Relaxed structures: I4/mcm Mo2B(101) on F-43m BAs(110)

4 cells of Mo2B(101) on 5 of BAs(110), with [1-1-1] along [001]; the film is strained by +4.6% and −4.3% in the plane and −0.1% along its normal. The learned potential PET-MAD placed the film on the substrate, for up to three pairs of terminations. DFT then relaxed up to 6 Å on each side of the interface, with the rest of the substrate held and the rest of the film rigid, and the same atoms of each slab alone.

The interface (70 As, 98 B and 56 Mo atoms), relaxed in r2SCAN+rVV10:
224
Lattice="0 4.7805 0 -16.9015 0 0 0 0 48" pbc="T T F"
As -13.525 1.116 6.581
As -10.144 1.116 6.581
As -6.764 1.116 6.581
As -3.384 1.116 6.581
As -0.004 1.116 6.581
B -15.214 2.119 7.108
B -11.834 2.119 7.108
B -8.454 2.119 7.108
B -5.073 2.119 7.108
B -1.693 2.119 7.108
As -15.211 3.611 8.422
As -11.831 3.611 8.422
As -8.451 3.611 8.422
As -5.071 3.611 8.422
As -1.69 3.611 8.422
B -13.522 4.776 8.407
B -10.142 4.776 8.407
B -6.762 4.776 8.407
B -3.381 4.776 8.407
B -0.001 4.776 8.407
As -16.899 1.188 10.108
As -13.519 1.188 10.108
As -10.138 1.188 10.108
As -6.758 1.188 10.108
As -3.378 1.188 10.108
B -15.209 2.383 10.125
B -11.828 2.383 10.125
B -8.448 2.383 10.125
B -5.068 2.383 10.125
B -1.688 2.383 10.125
B -13.521 0 11.801
B -10.141 0 11.801
B -6.761 0 11.801
B -3.38 0 11.801
B 0 0 11.801
As -15.211 3.585 11.801
As -11.831 3.585 11.801
As -8.451 3.585 11.801
As -5.07 3.585 11.801
As -1.69 3.585 11.801
As -13.521 1.195 13.491
As -10.141 1.195 13.491
As -6.761 1.195 13.491
As -3.38 1.195 13.491
As 0 1.195 13.491
B -15.211 2.39 13.491
B -11.831 2.39 13.491
B -8.451 2.39 13.491
B -5.07 2.39 13.491
B -1.69 2.39 13.491
B -13.521 0 15.181
B -10.141 0 15.181
B -6.761 0 15.181
B -3.38 0 15.181
B 0 0 15.181
As -15.211 3.585 15.181
As -11.831 3.585 15.181
As -8.451 3.585 15.181
As -5.07 3.585 15.181
As -1.69 3.585 15.181
As -13.521 1.195 16.871
As -10.141 1.195 16.871
As -6.761 1.195 16.871
As -3.38 1.195 16.871
As 0 1.195 16.871
B -15.211 2.39 16.871
B -11.831 2.39 16.871
B -8.451 2.39 16.871
B -5.07 2.39 16.871
B -1.69 2.39 16.871
B -13.521 0 18.561
B -10.141 0 18.561
B -6.761 0 18.561
B -3.38 0 18.561
B 0 0 18.561
As -15.211 3.585 18.561
As -11.831 3.585 18.561
As -8.451 3.585 18.561
As -5.07 3.585 18.561
As -1.69 3.585 18.561
As -13.521 1.195 20.251
As -10.141 1.195 20.251
As -6.761 1.195 20.251
As -3.38 1.195 20.251
As 0 1.195 20.251
B -15.211 2.39 20.251
B -11.831 2.39 20.251
B -8.451 2.39 20.251
B -5.07 2.39 20.251
B -1.69 2.39 20.251
B -13.521 0 21.942
B -10.141 0 21.942
B -6.761 0 21.942
B -3.38 0 21.942
B 0 0 21.942
As -15.211 3.585 21.942
As -11.831 3.585 21.942
As -8.451 3.585 21.942
As -5.07 3.585 21.942
As -1.69 3.585 21.942
As -13.521 1.195 23.632
As -10.141 1.195 23.632
As -6.761 1.195 23.632
As -3.38 1.195 23.632
As 0 1.195 23.632
B -15.211 2.39 23.632
B -11.831 2.39 23.632
B -8.451 2.39 23.632
B -5.07 2.39 23.632
B -1.69 2.39 23.632
B -10.134 0.003 25.31
As -15.192 3.583 25.343
As -11.831 3.623 25.288
As -8.462 3.595 25.293
As -5.073 3.587 25.321
As -1.698 3.58 25.281
B -6.767 4.764 25.324
B -3.382 4.769 25.311
B 0.001 4.755 25.314
B -13.519 0.013 25.352
B -11.822 2.395 26.872
B -8.444 2.414 26.948
B -1.701 2.371 26.924
As -16.892 1.189 26.986
As -10.168 1.205 26.988
As -6.793 1.194 27.008
As -3.38 1.167 27.018
B -5.087 2.335 26.953
B -15.209 2.36 27.011
As -13.461 1.191 27.086
As -1.66 3.631 28.546
B -10.883 0.352 28.749
As -11.621 3.249 28.716
As -7.957 3.417 28.672
B -3.425 4.771 28.734
B -0.069 0.173 28.777
As -4.926 3.348 28.798
B -12.707 0.344 28.916
As -15.576 3.207 28.867
B -7.07 0.552 29.015
Mo -4.968 0.843 30.223
Mo -0.612 2.126 30.34
Mo -9.233 4.74 30.275
Mo -13.46 3.507 30.413
B -13.83 1.053 30.546
Mo -11.598 1.242 30.715
Mo -7.444 2.088 30.741
Mo -3.078 3.397 30.72
B -9.622 2.305 30.892
B -5.436 3.408 30.851
Mo -15.821 4.658 30.881
B -1.143 4.715 30.897
Mo -2.663 1.008 32.081
Mo -15.268 2.23 32.093
Mo -11.057 3.523 32.129
Mo -6.869 4.575 32.12
B -8.807 3.345 32.195
B -4.603 4.447 32.195
B -0.373 0.933 32.326
B -13.002 2.294 32.376
Mo -5.085 2.145 32.642
Mo -9.306 1.02 32.744
Mo -0.848 3.372 32.686
Mo -13.513 4.725 32.671
Mo -11.569 1.16 33.891
Mo -7.344 2.327 33.878
Mo -3.142 3.519 33.856
Mo -15.809 4.71 33.889
B -3.625 1.208 34.244
B -16.306 2.37 34.221
B -12.095 3.584 34.208
B -7.837 4.776 34.26
Mo -1.383 1.151 34.438
Mo -9.818 3.546 34.437
Mo -5.582 4.728 34.416
Mo -14.066 2.369 34.471
Mo -9.25 1.174 35.675
Mo -5.024 2.369 35.675
Mo -0.799 3.564 35.675
Mo -13.475 4.759 35.675
B -11.211 0.001 35.969
B -6.986 1.196 35.969
B -2.76 2.391 35.969
B -15.437 3.586 35.969
Mo -3.299 0.024 36.253
Mo -15.975 1.219 36.253
Mo -11.749 2.414 36.253
Mo -7.524 3.609 36.253
Mo -5.554 0.057 37.488
Mo -1.328 1.252 37.488
Mo -14.004 2.447 37.488
Mo -9.779 3.642 37.488
B -14.59 0.008 37.689
B -10.364 1.203 37.689
B -6.139 2.398 37.689
B -1.914 3.593 37.689
Mo -12.323 0.105 38.079
Mo -8.098 1.3 38.079
Mo -3.872 2.495 38.079
Mo -16.549 3.69 38.079
Mo -3.176 0.132 39.225
Mo -15.852 1.327 39.225
Mo -11.626 2.522 39.225
Mo -7.401 3.717 39.225
B -0.89 0.256 39.656
B -13.566 1.451 39.656
B -9.341 2.646 39.656
B -5.115 3.841 39.656
Mo -10.022 0.203 39.89
Mo -5.796 1.398 39.89
Mo -1.571 2.593 39.89
Mo -14.247 3.788 39.89
Mo -12.262 0.178 41.079
Mo -8.037 1.373 41.079
Mo -3.811 2.568 41.079
Mo -16.488 3.764 41.079
B -4.415 0.054 41.175
B -0.19 1.249 41.175
B -12.866 2.445 41.175
B -8.64 3.64 41.175
Mo -2.182 0.269 41.5
Mo -14.858 1.464 41.5
Mo -10.632 2.66 41.5
Mo -6.407 3.855 41.5

The strained slab of I4/mcm Mo2B(101) alone (28 B and 56 Mo atoms), relaxed in r2SCAN+rVV10:
84
Lattice="0 4.7805 0 -16.9015 0 0 0 0 25.6" pbc="T T F"
Mo -4.93 1.136 7.281
Mo -0.705 2.331 7.281
Mo -13.381 3.526 7.282
Mo -9.156 4.721 7.281
B -13.804 1.155 7.528
B -9.579 2.35 7.528
B -5.353 3.545 7.528
B -1.128 4.74 7.528
Mo -11.588 1.083 7.76
Mo -7.362 2.278 7.76
Mo -3.137 3.473 7.76
Mo -15.813 4.668 7.76
Mo -2.631 1.087 8.859
Mo -15.307 2.282 8.859
Mo -11.082 3.477 8.859
Mo -6.856 4.672 8.859
B -0.374 0.972 9.12
B -13.051 2.167 9.121
B -8.825 3.362 9.12
B -4.6 4.557 9.12
Mo -9.308 1.059 9.5
Mo -5.082 2.254 9.5
Mo -0.857 3.449 9.5
Mo -13.533 4.645 9.5
Mo -11.595 1.177 10.714
Mo -7.37 2.372 10.714
Mo -3.144 3.567 10.714
Mo -15.82 4.762 10.714
B -7.869 0.009 11.022
B -3.643 1.204 11.022
B -16.319 2.399 11.022
B -12.094 3.595 11.022
Mo -1.392 1.19 11.267
Mo -14.068 2.385 11.267
Mo -9.843 3.581 11.267
Mo -5.618 4.776 11.267
Mo -13.487 0.016 12.499
Mo -9.261 1.211 12.499
Mo -5.036 2.406 12.499
Mo -0.811 3.601 12.499
B -11.223 0.038 12.793
B -6.997 1.233 12.793
B -2.772 2.429 12.793
B -15.448 3.624 12.793
Mo -3.31 0.061 13.077
Mo -15.986 1.256 13.077
Mo -11.761 2.451 13.077
Mo -7.536 3.647 13.077
Mo -5.565 0.094 14.312
Mo -1.34 1.289 14.312
Mo -14.016 2.484 14.312
Mo -9.791 3.679 14.312
B -14.601 0.045 14.513
B -10.376 1.24 14.513
B -6.151 2.435 14.513
B -1.925 3.63 14.513
Mo -12.335 0.142 14.903
Mo -8.109 1.338 14.903
Mo -3.884 2.533 14.903
Mo -16.56 3.728 14.903
Mo -3.187 0.169 16.049
Mo -15.863 1.364 16.049
Mo -11.638 2.559 16.049
Mo -7.412 3.755 16.049
B -0.902 0.294 16.48
B -13.578 1.489 16.48
B -9.352 2.684 16.48
B -5.127 3.879 16.48
Mo -10.033 0.24 16.714
Mo -5.808 1.435 16.714
Mo -1.583 2.631 16.714
Mo -14.259 3.826 16.714
Mo -12.274 0.216 17.903
Mo -8.048 1.411 17.903
Mo -3.823 2.606 17.903
Mo -16.499 3.801 17.903
B -4.426 0.092 17.999
B -0.201 1.287 17.999
B -12.877 2.482 17.999
B -8.652 3.677 17.999
Mo -2.193 0.307 18.324
Mo -14.869 1.502 18.324
Mo -10.644 2.697 18.324
Mo -6.418 3.892 18.324
